Relaxed structures from a DFT study of O on N's site next to interstitial F in GaN (P63mc)

They can include metastable forms and reference structures, such as a clean host or a free molecule. Learned potentials proposed many of the starting structures, and made any amorphous part.

A periodic cell (FGa78N77O), relaxed in HSE06:
157
Lattice="11.1469 -2.7582 5.178 -1.5924 -8.2745 10.356 6.3697 -5.5163 -10.356" pbc="T T T"
N 7.959 -6.437 -8.407
Ga 6.353 -7.362 -7.801
N 6.337 -7.379 -5.86
N 9.571 -7.365 -5.847
N 12.741 -7.342 -5.794
N 4.778 -4.6 -5.819
Ga 7.947 -6.487 -5.281
Ga 6.358 -9.206 -5.187
Ga 9.549 -9.187 -5.164
Ga 4.771 -6.442 -5.191
Ga 11.142 -6.428 -5.174
N 7.91 -6.516 -3.366
N 6.359 -9.208 -3.232
N 9.55 -9.185 -3.216
N 12.736 -9.192 -3.224
N 15.913 -9.189 -3.238
N 4.766 -6.436 -3.234
N 11.15 -6.436 -3.233
N 3.2 -3.681 -3.222
N 6.392 -3.69 -3.224
Ga 8.031 -4.636 -2.959
Ga 4.772 -10.12 -2.596
Ga 7.964 -10.109 -2.591
Ga 11.141 -10.106 -2.59
Ga 14.325 -10.111 -2.594
Ga 6.357 -7.363 -2.622
Ga 12.733 -7.35 -2.595
Ga 15.92 -7.354 -2.598
Ga 9.534 -7.325 -2.572
Ga 4.788 -4.606 -2.586
F 9.238 -5.33 -1.692
N 6.389 -7.322 -0.657
N 6.366 -12.868 -0.634
N 4.78 -10.103 -0.642
N 7.958 -10.117 -0.637
N 11.157 -10.13 -0.638
N 14.327 -10.118 -0.64
N 9.56 -7.421 -0.587
N 12.744 -7.356 -0.637
N 3.193 -7.35 -0.637
N 4.771 -4.591 -0.632
N 11.212 -4.565 -0.585
N 3.186 -1.841 -0.631
O 7.838 -4.526 -0.172
Ga 7.957 -11.95 -0.006
Ga 11.156 -11.96 -0.007
Ga 14.329 -11.957 -0.004
Ga 4.777 -11.943 -0.002
Ga 3.186 -9.189 -0.001
Ga 6.374 -9.179 -0.017
Ga 9.566 -9.23 0.014
Ga 12.738 -9.196 -0.004
Ga 7.98 -6.464 0.043
Ga 4.783 -6.431 0.004
Ga 11.15 -6.435 0.001
Ga 14.332 -6.435 -0.001
Ga 3.165 -3.681 -0.001
Ga 9.59 -3.681 0.045
Ga 1.59 -0.917 -0.005
Ga 6.253 -3.612 0.108
N 9.554 -14.704 1.941
N 11.155 -11.954 1.943
N 14.33 -11.954 1.95
N 7.961 -11.946 1.947
N 6.363 -9.181 1.935
N 3.173 -3.684 1.947
N 4.775 -11.947 1.951
N 3.183 -9.191 1.952
N 9.565 -9.204 1.961
N 12.739 -9.196 1.951
N 1.593 -6.436 1.955
N 4.777 -6.43 1.957
N 7.964 -6.448 1.984
N 11.154 -6.435 1.96
N 6.319 -3.65 2.034
N 9.566 -3.675 1.987
Ga 6.367 -12.869 2.569
Ga 9.562 -12.868 2.566
Ga 12.741 -12.873 2.589
Ga 4.777 -10.106 2.578
Ga 7.959 -10.096 2.562
Ga 11.152 -10.12 2.593
Ga 14.328 -10.115 2.586
Ga 3.184 -7.354 2.591
Ga 6.365 -7.353 2.601
Ga 9.565 -7.362 2.594
Ga 12.745 -7.358 2.584
Ga 1.584 -4.597 2.589
Ga 4.748 -4.6 2.626
Ga 7.946 -4.589 2.574
Ga 11.161 -4.598 2.598
Ga 3.191 -1.843 2.567
Ga 6.361 -1.814 2.623
N 14.331 -15.62 4.549
N 6.374 -12.874 4.529
N 9.574 -12.874 4.509
N 12.744 -12.867 4.542
N 1.614 -10.112 4.549
N 4.786 -10.109 4.535
N 7.964 -10.075 4.5
N 11.152 -10.116 4.545
N 3.187 -7.354 4.545
N 9.556 -7.351 4.544
N 12.735 -7.36 4.537
N 6.364 -7.35 4.549
N 1.591 -4.592 4.542
N 7.955 -4.592 4.537
N 11.148 -4.597 4.549
N 4.766 -4.599 4.567
Ga 4.77 -11.947 5.142
Ga 7.999 -11.915 5.077
Ga 12.74 -14.701 5.189
Ga 11.149 -11.955 5.186
Ga 3.197 -9.192 5.181
Ga 6.375 -9.188 5.173
Ga 9.56 -9.188 5.172
Ga 12.742 -9.197 5.18
Ga 1.595 -6.428 5.179
Ga 4.774 -6.435 5.19
Ga 7.962 -6.429 5.172
Ga 11.145 -6.439 5.172
Ga 6.366 -3.673 5.179
Ga 9.547 -3.675 5.167
N 8.007 -11.868 6.991
N 12.74 -14.704 7.138
N 11.144 -11.955 7.137
N 3.2 -9.202 7.136
N 6.367 -9.186 7.126
N 9.561 -9.184 7.127
N 1.595 -6.435 7.132
N 4.776 -6.434 7.138
N 7.96 -6.433 7.127
N 11.143 -6.442 7.12
Ga 7.965 -10.101 7.738
Ga 9.523 -12.866 7.785
Ga 12.735 -12.866 7.773
Ga 1.605 -10.116 7.773
Ga 4.794 -10.119 7.773
Ga 11.147 -10.117 7.767
Ga 0.003 -7.35 7.77
Ga 3.187 -7.356 7.765
Ga 6.369 -7.351 7.765
Ga 9.551 -7.353 7.761
N 4.772 -10.112 9.725
N 7.948 -10.15 9.703
N 11.155 -10.106 9.722
N 3.183 -7.35 9.717
N 6.374 -7.371 9.717
N 9.544 -7.371 9.715
Ga 9.55 -9.21 10.348
Ga 11.186 -11.938 10.381
Ga 3.178 -9.18 10.351
Ga 6.372 -9.205 10.36
N 11.166 -11.947 12.332
N 6.369 -9.198 12.312
N 9.55 -9.201 12.304
Ga 7.962 -10.11 12.958

A periodic cell (FGa78N77O), relaxed in DD-r2SCAN (18.4% exact exchange):
157
Lattice="11.0986 -2.7462 5.1569 -1.5855 -8.2385 10.3138 6.342 -5.4924 -10.3138" pbc="T T T"
N 7.924 -6.41 -8.371
Ga 6.326 -7.33 -7.764
N 6.31 -7.347 -5.832
N 9.528 -7.332 -5.818
N 12.686 -7.312 -5.77
N 4.758 -4.58 -5.791
Ga 7.912 -6.456 -5.251
Ga 6.331 -9.166 -5.162
Ga 4.751 -6.414 -5.165
Ga 9.508 -9.147 -5.139
Ga 11.094 -6.402 -5.15
N 7.873 -6.485 -3.343
N 6.331 -9.169 -3.215
N 12.681 -9.153 -3.208
N 9.509 -9.145 -3.2
N 15.845 -9.15 -3.221
N 4.744 -6.409 -3.218
N 11.105 -6.41 -3.218
N 3.185 -3.665 -3.206
N 6.364 -3.674 -3.204
Ga 7.994 -4.615 -2.916
Ga 4.75 -10.077 -2.582
Ga 7.929 -10.065 -2.576
Ga 11.093 -10.062 -2.575
Ga 14.264 -10.068 -2.58
Ga 6.327 -7.333 -2.607
Ga 9.494 -7.293 -2.556
Ga 12.679 -7.319 -2.581
Ga 15.852 -7.323 -2.582
Ga 4.766 -4.587 -2.572
F 9.225 -5.323 -1.691
N 6.36 -7.291 -0.651
N 6.338 -12.813 -0.628
N 4.759 -10.06 -0.636
N 7.923 -10.075 -0.631
N 11.109 -10.087 -0.632
N 14.265 -10.075 -0.634
N 9.519 -7.393 -0.579
N 3.178 -7.319 -0.631
N 12.689 -7.325 -0.631
N 4.749 -4.573 -0.626
N 11.167 -4.545 -0.576
N 3.172 -1.833 -0.625
O 7.802 -4.506 -0.211
Ga 4.756 -11.892 0.002
Ga 7.922 -11.9 -0.002
Ga 11.108 -11.91 -0.002
Ga 14.267 -11.905 0
Ga 3.172 -9.15 0.003
Ga 9.524 -9.193 0.02
Ga 12.682 -9.157 0
Ga 6.346 -9.141 -0.013
Ga 4.761 -6.404 0.007
Ga 7.946 -6.436 0.04
Ga 11.103 -6.409 0.005
Ga 14.271 -6.408 0.003
Ga 3.151 -3.666 0.003
Ga 9.547 -3.668 0.042
Ga 1.582 -0.914 -0.001
Ga 6.227 -3.598 0.105
N 9.513 -14.642 1.937
N 4.754 -11.895 1.946
N 7.926 -11.896 1.943
N 11.106 -11.903 1.939
N 14.267 -11.903 1.945
N 3.169 -9.151 1.948
N 12.683 -9.157 1.947
N 6.335 -9.142 1.931
N 3.16 -3.668 1.943
N 9.523 -9.165 1.958
N 1.586 -6.409 1.95
N 4.756 -6.403 1.951
N 7.929 -6.416 1.973
N 11.105 -6.408 1.955
N 9.521 -3.662 1.976
N 6.296 -3.638 2.022
Ga 6.339 -12.814 2.563
Ga 9.52 -12.813 2.561
Ga 12.685 -12.818 2.583
Ga 4.756 -10.063 2.572
Ga 7.924 -10.054 2.557
Ga 11.103 -10.077 2.587
Ga 14.265 -10.072 2.579
Ga 3.17 -7.323 2.584
Ga 6.337 -7.321 2.592
Ga 9.522 -7.33 2.585
Ga 12.689 -7.327 2.577
Ga 1.577 -4.578 2.582
Ga 4.729 -4.58 2.617
Ga 7.912 -4.57 2.571
Ga 11.111 -4.579 2.589
Ga 3.176 -1.835 2.561
Ga 6.334 -1.808 2.614
N 14.269 -15.553 4.532
N 6.346 -12.818 4.514
N 9.531 -12.819 4.496
N 12.688 -12.812 4.527
N 1.608 -10.069 4.534
N 4.765 -10.067 4.521
N 11.103 -10.073 4.53
N 7.929 -10.034 4.486
N 3.173 -7.322 4.53
N 6.337 -7.318 4.532
N 9.513 -7.32 4.527
N 12.679 -7.329 4.522
N 1.584 -4.572 4.526
N 7.921 -4.573 4.523
N 11.098 -4.577 4.532
N 4.746 -4.578 4.55
Ga 4.751 -11.896 5.128
Ga 7.961 -11.865 5.065
Ga 12.685 -14.639 5.171
Ga 11.1 -11.904 5.169
Ga 3.184 -9.152 5.164
Ga 12.686 -9.157 5.163
Ga 6.347 -9.148 5.155
Ga 9.518 -9.149 5.154
Ga 1.589 -6.4 5.161
Ga 4.754 -6.407 5.172
Ga 7.927 -6.402 5.155
Ga 11.096 -6.411 5.154
Ga 6.338 -3.657 5.162
Ga 9.506 -3.659 5.15
N 7.968 -11.816 6.972
N 12.686 -14.641 7.112
N 11.095 -11.903 7.112
N 3.185 -9.162 7.111
N 6.338 -9.145 7.1
N 9.52 -9.144 7.101
N 1.588 -6.407 7.106
N 4.755 -6.406 7.112
N 7.926 -6.406 7.102
N 11.095 -6.414 7.094
Ga 12.68 -12.811 7.745
Ga 1.597 -10.073 7.746
Ga 4.772 -10.074 7.745
Ga 7.93 -10.055 7.711
Ga 11.098 -10.074 7.739
Ga 0.002 -7.318 7.742
Ga 3.173 -7.324 7.737
Ga 6.341 -7.318 7.737
Ga 9.51 -7.321 7.734
Ga 9.481 -12.812 7.758
N 4.75 -10.068 9.689
N 7.913 -10.106 9.667
N 11.107 -10.062 9.686
N 3.169 -7.319 9.681
N 6.346 -7.34 9.681
N 9.502 -7.34 9.679
Ga 11.14 -11.886 10.343
Ga 6.344 -9.165 10.321
Ga 9.508 -9.171 10.31
Ga 3.164 -9.14 10.313
N 11.117 -11.896 12.286
N 6.341 -9.159 12.264
N 9.508 -9.163 12.257
Ga 7.926 -10.068 12.907

A periodic cell (FGa78N77O), relaxed in r2SCAN:
157
Lattice="11.1433 -2.7573 5.1844 -1.5919 -8.2718 10.3687 6.3676 -5.5145 -10.3687" pbc="T T T"
N 7.955 -6.435 -8.416
Ga 6.352 -7.359 -7.803
N 6.336 -7.375 -5.862
N 9.565 -7.361 -5.848
N 12.738 -7.342 -5.803
N 4.777 -4.598 -5.822
Ga 7.943 -6.478 -5.272
Ga 6.357 -9.202 -5.188
Ga 9.546 -9.183 -5.166
Ga 4.77 -6.44 -5.191
Ga 11.14 -6.428 -5.177
N 7.903 -6.508 -3.355
N 6.356 -9.206 -3.233
N 9.547 -9.184 -3.219
N 12.733 -9.191 -3.226
N 15.909 -9.187 -3.238
N 4.762 -6.435 -3.235
N 11.153 -6.439 -3.239
N 3.196 -3.679 -3.224
N 6.385 -3.687 -3.221
Ga 8.021 -4.631 -2.906
Ga 4.769 -10.118 -2.594
Ga 7.961 -10.106 -2.589
Ga 11.137 -10.103 -2.588
Ga 14.322 -10.109 -2.592
Ga 6.352 -7.362 -2.62
Ga 15.917 -7.352 -2.594
Ga 9.534 -7.324 -2.57
Ga 12.732 -7.35 -2.594
Ga 4.783 -4.605 -2.585
F 9.286 -5.359 -1.701
N 6.384 -7.322 -0.656
N 6.363 -12.865 -0.632
N 4.778 -10.101 -0.64
N 7.954 -10.116 -0.635
N 11.154 -10.129 -0.636
N 14.323 -10.116 -0.638
N 9.559 -7.429 -0.581
N 12.741 -7.355 -0.636
N 3.19 -7.349 -0.635
N 4.765 -4.591 -0.631
N 11.217 -4.562 -0.579
N 3.184 -1.84 -0.628
O 7.829 -4.522 -0.252
Ga 11.152 -11.958 -0.001
Ga 14.325 -11.953 0.001
Ga 4.775 -11.941 0.003
Ga 7.953 -11.948 0
Ga 3.184 -9.187 0.004
Ga 6.371 -9.179 -0.011
Ga 9.562 -9.234 0.023
Ga 12.733 -9.194 0.002
Ga 7.978 -6.466 0.037
Ga 4.779 -6.43 0.008
Ga 11.148 -6.435 0.006
Ga 14.328 -6.434 0.004
Ga 3.162 -3.68 0.004
Ga 9.589 -3.68 0.039
Ga 1.588 -0.918 0
Ga 6.25 -3.611 0.103
N 9.551 -14.701 1.948
N 11.15 -11.951 1.95
N 6.361 -9.179 1.941
N 14.324 -11.951 1.955
N 4.773 -11.943 1.954
N 7.958 -11.944 1.953
N 3.183 -9.188 1.957
N 9.56 -9.203 1.969
N 12.733 -9.194 1.956
N 1.593 -6.434 1.96
N 4.775 -6.428 1.961
N 7.961 -6.44 1.979
N 11.149 -6.434 1.964
N 3.173 -3.682 1.953
N 6.324 -3.654 2.028
N 9.557 -3.678 1.981
Ga 6.365 -12.866 2.578
Ga 9.557 -12.865 2.578
Ga 12.736 -12.869 2.597
Ga 4.776 -10.104 2.587
Ga 7.956 -10.096 2.574
Ga 11.148 -10.118 2.602
Ga 14.321 -10.113 2.594
Ga 3.183 -7.352 2.599
Ga 9.56 -7.36 2.599
Ga 12.74 -7.356 2.592
Ga 6.363 -7.35 2.605
Ga 1.584 -4.596 2.597
Ga 4.749 -4.598 2.63
Ga 7.945 -4.589 2.588
Ga 11.155 -4.597 2.602
Ga 3.188 -1.842 2.578
Ga 6.36 -1.817 2.627
N 6.371 -12.87 4.535
N 9.568 -12.87 4.521
N 4.785 -10.108 4.544
N 7.961 -10.075 4.512
N 12.73 -7.358 4.545
N 9.551 -7.35 4.549
N 1.591 -4.589 4.549
N 7.953 -4.592 4.546
N 14.327 -15.617 4.554
N 12.739 -12.864 4.55
N 1.616 -10.109 4.557
N 11.148 -10.114 4.554
N 3.186 -7.351 4.553
N 6.363 -7.347 4.554
N 4.765 -4.596 4.572
N 11.142 -4.595 4.554
Ga 7.99 -11.915 5.099
Ga 12.736 -14.698 5.199
Ga 11.144 -11.952 5.198
Ga 4.771 -11.945 5.159
Ga 3.197 -9.189 5.192
Ga 6.372 -9.185 5.184
Ga 9.556 -9.186 5.183
Ga 12.737 -9.194 5.192
Ga 1.596 -6.425 5.19
Ga 4.773 -6.432 5.199
Ga 7.959 -6.429 5.184
Ga 11.14 -6.436 5.182
Ga 6.364 -3.672 5.191
Ga 9.544 -3.674 5.179
N 7.997 -11.865 7.014
N 12.738 -14.701 7.149
N 11.141 -11.951 7.148
N 3.197 -9.198 7.147
N 6.363 -9.181 7.137
N 9.559 -9.181 7.137
N 1.594 -6.433 7.143
N 4.774 -6.432 7.148
N 7.958 -6.432 7.138
N 11.14 -6.439 7.131
Ga 9.522 -12.865 7.8
Ga 12.732 -12.863 7.787
Ga 1.603 -10.113 7.788
Ga 4.79 -10.113 7.787
Ga 7.961 -10.095 7.752
Ga 11.143 -10.114 7.781
Ga 3.185 -7.353 7.78
Ga 9.549 -7.35 7.776
Ga 0.003 -7.348 7.785
Ga 6.367 -7.347 7.779
N 4.769 -10.106 9.739
N 7.946 -10.144 9.717
N 11.153 -10.101 9.737
N 6.372 -7.369 9.732
N 9.541 -7.368 9.73
N 3.181 -7.348 9.732
Ga 11.188 -11.932 10.401
Ga 3.175 -9.177 10.37
Ga 6.37 -9.202 10.377
Ga 9.548 -9.207 10.366
N 6.366 -9.196 12.328
N 9.546 -9.2 12.321
N 11.162 -11.943 12.351
Ga 7.958 -10.109 12.975
